Relaxed structures: Fm-3m Au(111) on Cmcm ZrSi2(001)

15 cells of Au(111) on 4 of ZrSi2(001), with [1-32] along [1-10]; the film is strained by +2.6% and −3.2% in the plane and +0.4% along its normal. The learned potential PET-MAD placed the film on the substrate, for up to three pairs of terminations. DFT then relaxed up to 6 Å on each side of the interface, with the rest of the substrate held and the rest of the film rigid, and the same atoms of each slab alone.

The interface (Au75Si56Zr28), relaxed in r2SCAN+rVV10:
159
Lattice="-1.841 7.4057 0 -14.7281 0 0 0 0 38.4" pbc="T T F"
Si -14.724 6.881 7.696
Si -11.042 6.881 7.696
Si -7.36 6.881 7.696
Si -3.678 6.881 7.696
Zr -14.727 1.543 7.938
Zr -11.045 1.543 7.938
Zr -7.363 1.543 7.938
Zr -3.681 1.543 7.938
Si -12.884 3.62 8.005
Si -9.202 3.62 8.005
Si -5.519 3.62 8.005
Si -1.838 3.62 8.005
Zr -12.886 5.863 9.617
Zr -9.204 5.863 9.617
Zr -5.522 5.863 9.617
Zr -1.84 5.863 9.617
Si -12.886 0.728 9.692
Si -9.204 0.728 9.692
Si -5.522 0.728 9.692
Si -1.84 0.728 9.692
Si -14.726 3.703 9.651
Si -11.044 3.703 9.651
Si -7.362 3.703 9.651
Si -3.68 3.703 9.651
Zr -14.728 1.568 11.532
Zr -11.046 1.568 11.532
Zr -7.364 1.568 11.532
Zr -3.682 1.568 11.532
Si -12.884 3.712 11.55
Si -9.202 3.712 11.55
Si -5.52 3.712 11.55
Si -1.838 3.712 11.55
Si -14.728 6.602 11.508
Si -11.046 6.602 11.508
Si -7.364 6.602 11.508
Si -3.682 6.602 11.508
Si -12.887 0.77 13.344
Si -9.205 0.77 13.344
Si -5.523 0.77 13.344
Si -1.841 0.77 13.344
Si -14.728 3.704 13.344
Si -11.046 3.704 13.344
Si -7.364 3.704 13.344
Si -3.682 3.704 13.344
Zr -12.887 5.84 13.344
Zr -9.205 5.84 13.344
Zr -5.523 5.84 13.344
Zr -1.841 5.84 13.344
Zr -14.722 1.55 15.21
Zr -11.044 1.56 15.186
Zr -7.36 1.564 15.188
Zr -3.675 1.559 15.193
Si -12.88 3.704 15.185
Si -9.209 3.704 15.182
Si -5.537 3.706 15.183
Si -1.842 3.699 15.194
Si -14.721 6.637 15.181
Si -11.041 6.625 15.171
Si -7.367 6.635 15.18
Si -3.679 6.644 15.186
Si -9.198 0.728 16.999
Si -5.525 0.741 17.024
Si -14.7 3.733 17.041
Si -11.016 3.719 17.035
Si -7.387 3.729 17.028
Si -3.698 3.72 17.038
Zr -12.873 5.877 17.006
Zr -9.211 5.873 17.012
Zr -5.538 5.88 17.006
Zr -1.842 5.887 17.039
Si -12.863 0.689 17.052
Si -1.858 0.69 17.075
Si -1.854 3.681 18.634
Si -12.841 3.585 18.708
Si -5.546 3.585 18.691
Zr -11.01 1.522 18.764
Zr -3.694 1.543 18.803
Zr -14.713 1.581 18.763
Zr -7.384 1.565 18.767
Si -9.214 3.598 18.822
Si -10.977 6.783 18.931
Si -7.473 6.79 18.94
Si -14.844 6.735 19.044
Si -3.52 6.765 19.103
Au -12.771 5.648 20.037
Au -5.655 5.667 19.973
Au -9.247 5.589 20.254
Au -1.817 2.99 20.933
Au -9.129 0.691 21.035
Au -6.017 0.551 21.111
Au -13.625 3.102 21.099
Au -4.825 3.092 21.083
Au -10.751 3.336 21.061
Au -7.694 3.362 21.065
Au -12.152 0.666 21.179
Au -0.321 0.544 21.347
Au -3.293 5.411 21.277
Au -15.232 5.486 21.252
Au -3.168 0.55 21.399
Au -9.215 2.308 23.429
Au -10.789 4.815 23.442
Au -7.94 4.812 23.437
Au -12.37 7.215 23.412
Au -9.473 7.222 23.358
Au -15.092 2.303 23.516
Au -12.095 2.3 23.509
Au -6.35 2.289 23.458
Au -3.377 2.328 23.52
Au -13.636 4.754 23.493
Au -5.051 4.76 23.465
Au -1.922 4.699 23.574
Au -15.307 7.197 23.605
Au -6.56 7.189 23.56
Au -3.567 7.149 23.656
Au -13.638 1.466 25.879
Au -10.692 1.466 25.879
Au -7.747 1.466 25.879
Au -4.801 1.466 25.879
Au -1.856 1.466 25.879
Au -15.234 3.934 25.879
Au -12.288 3.934 25.879
Au -9.342 3.934 25.879
Au -6.397 3.934 25.879
Au -3.451 3.934 25.879
Au -13.883 6.403 25.879
Au -10.938 6.403 25.879
Au -7.992 6.403 25.879
Au -5.047 6.403 25.879
Au -2.101 6.403 25.879
Au -12.137 0.652 28.258
Au -9.191 0.652 28.258
Au -6.246 0.652 28.258
Au -3.3 0.652 28.258
Au -0.354 0.652 28.258
Au -13.733 3.12 28.258
Au -10.787 3.12 28.258
Au -7.841 3.12 28.258
Au -4.896 3.12 28.258
Au -1.95 3.12 28.258
Au -15.328 5.589 28.258
Au -12.383 5.589 28.258
Au -9.437 5.589 28.258
Au -6.491 5.589 28.258
Au -3.546 5.589 28.258
Au -15.179 2.302 30.698
Au -12.234 2.302 30.698
Au -9.288 2.302 30.698
Au -6.342 2.302 30.698
Au -3.397 2.302 30.698
Au -13.829 4.771 30.698
Au -10.883 4.771 30.698
Au -7.938 4.771 30.698
Au -4.992 4.771 30.698
Au -2.046 4.771 30.698
Au -15.425 7.239 30.698
Au -12.479 7.239 30.698
Au -9.533 7.239 30.698
Au -6.588 7.239 30.698
Au -3.642 7.239 30.698

The strained slab of Fm-3m Au(111) alone (Au75), relaxed in r2SCAN+rVV10:
75
Lattice="-1.841 7.4057 0 -14.7281 0 0 0 0 23.04" pbc="T T F"
Au -11.986 0.618 6.759
Au -9.038 0.618 6.76
Au -6.092 0.616 6.759
Au -3.146 0.617 6.758
Au -0.202 0.617 6.757
Au -13.58 3.086 6.758
Au -10.635 3.086 6.761
Au -7.689 3.086 6.76
Au -4.742 3.085 6.758
Au -1.797 3.086 6.757
Au -15.174 5.554 6.756
Au -12.231 5.555 6.76
Au -9.285 5.554 6.759
Au -6.337 5.554 6.759
Au -3.392 5.553 6.757
Au -15.063 2.3 9.164
Au -12.118 2.301 9.165
Au -9.171 2.3 9.165
Au -6.225 2.3 9.164
Au -3.279 2.3 9.164
Au -13.714 4.769 9.164
Au -10.767 4.769 9.165
Au -7.821 4.769 9.165
Au -4.875 4.769 9.164
Au -1.93 4.769 9.164
Au -15.308 7.237 9.164
Au -12.363 7.238 9.164
Au -9.416 7.237 9.165
Au -6.47 7.238 9.164
Au -3.525 7.237 9.164
Au -13.588 1.504 11.528
Au -10.642 1.504 11.528
Au -7.697 1.504 11.528
Au -4.751 1.504 11.528
Au -1.806 1.504 11.528
Au -15.184 3.972 11.528
Au -12.238 3.972 11.528
Au -9.292 3.972 11.528
Au -6.347 3.972 11.528
Au -3.401 3.972 11.528
Au -13.834 6.441 11.528
Au -10.888 6.441 11.528
Au -7.942 6.441 11.528
Au -4.997 6.441 11.528
Au -2.051 6.441 11.528
Au -12.087 0.689 13.907
Au -9.141 0.689 13.907
Au -6.196 0.689 13.907
Au -3.25 0.689 13.907
Au -0.304 0.689 13.907
Au -13.683 3.158 13.907
Au -10.737 3.158 13.907
Au -7.791 3.158 13.907
Au -4.846 3.158 13.907
Au -1.9 3.158 13.907
Au -15.278 5.627 13.907
Au -12.333 5.627 13.907
Au -9.387 5.627 13.907
Au -6.441 5.627 13.907
Au -3.496 5.627 13.907
Au -15.129 2.34 16.347
Au -12.184 2.34 16.347
Au -9.238 2.34 16.347
Au -6.292 2.34 16.347
Au -3.347 2.34 16.347
Au -13.779 4.808 16.347
Au -10.833 4.808 16.347
Au -7.888 4.808 16.347
Au -4.942 4.808 16.347
Au -1.997 4.808 16.347
Au -15.375 7.277 16.347
Au -12.429 7.277 16.347
Au -9.483 7.277 16.347
Au -6.538 7.277 16.347
Au -3.592 7.277 16.347
